Relaxed surfaces of Hf4Ti10N15 (P4/n)

Miller indices refer to the conventional cell with roughly a = 6.8 Å, c = 13.0 Å. A slab's termination, or an adsorbate's site, needn't be the most stable one. Unless it was free, the lattice is the bulk crystal's, which may come from another functional.

A (001) slab (8 Hf, 30 N and 20 Ti atoms), relaxed in r2SCAN:
58
Lattice="6.8384 0 0 0 6.8384 0 0 0 25.7674" pbc="T T F"
N 5.129 5.129 7.464
Hf 5.949 0.369 7.625
N 3.885 1.01 7.583
N 6.372 2.409 7.583
Hf 4.308 3.05 7.625
N 2.409 3.885 7.583
Hf 0.369 4.308 7.625
Hf 3.05 5.949 7.625
N 1.01 6.372 7.583
N 5.836 0.32 9.699
N 4.422 3.099 9.699
N 0.32 4.422 9.699
N 3.099 5.836 9.699
Ti 3.657 1.103 9.757
N 1.71 1.71 9.806
Ti 6.601 2.316 9.757
Ti 2.316 3.657 9.757
Ti 5.129 5.129 9.78
Ti 1.103 6.601 9.757
Ti 5.861 0.359 11.81
N 3.769 1.023 11.843
N 6.489 2.396 11.843
Ti 4.397 3.06 11.81
N 2.396 3.769 11.843
Ti 0.359 4.397 11.81
N 5.129 5.129 11.811
Ti 3.06 5.861 11.81
N 1.023 6.489 11.843
Ti 1.71 1.71 11.925
Ti 5.129 5.129 13.842
N 5.816 0.35 13.925
N 4.442 3.07 13.925
N 0.35 4.442 13.925
N 3.07 5.816 13.925
Ti 3.778 0.978 13.957
N 1.71 1.71 13.956
Ti 6.479 2.441 13.957
Ti 2.441 3.778 13.957
Ti 0.978 6.479 13.957
Ti 5.735 0.238 16.011
Ti 1.71 1.71 15.988
Ti 4.522 3.181 16.011
Ti 0.238 4.522 16.011
N 5.129 5.129 15.961
Ti 3.181 5.735 16.011
N 3.74 1.002 16.069
N 6.518 2.417 16.069
N 2.417 3.74 16.069
N 1.002 6.518 16.069
Hf 3.789 0.889 18.142
Hf 6.469 2.53 18.142
Hf 2.53 3.789 18.142
Hf 0.889 6.469 18.142
N 5.829 0.466 18.184
N 4.429 2.953 18.184
N 0.466 4.429 18.184
N 2.953 5.829 18.184
N 1.71 1.71 18.304
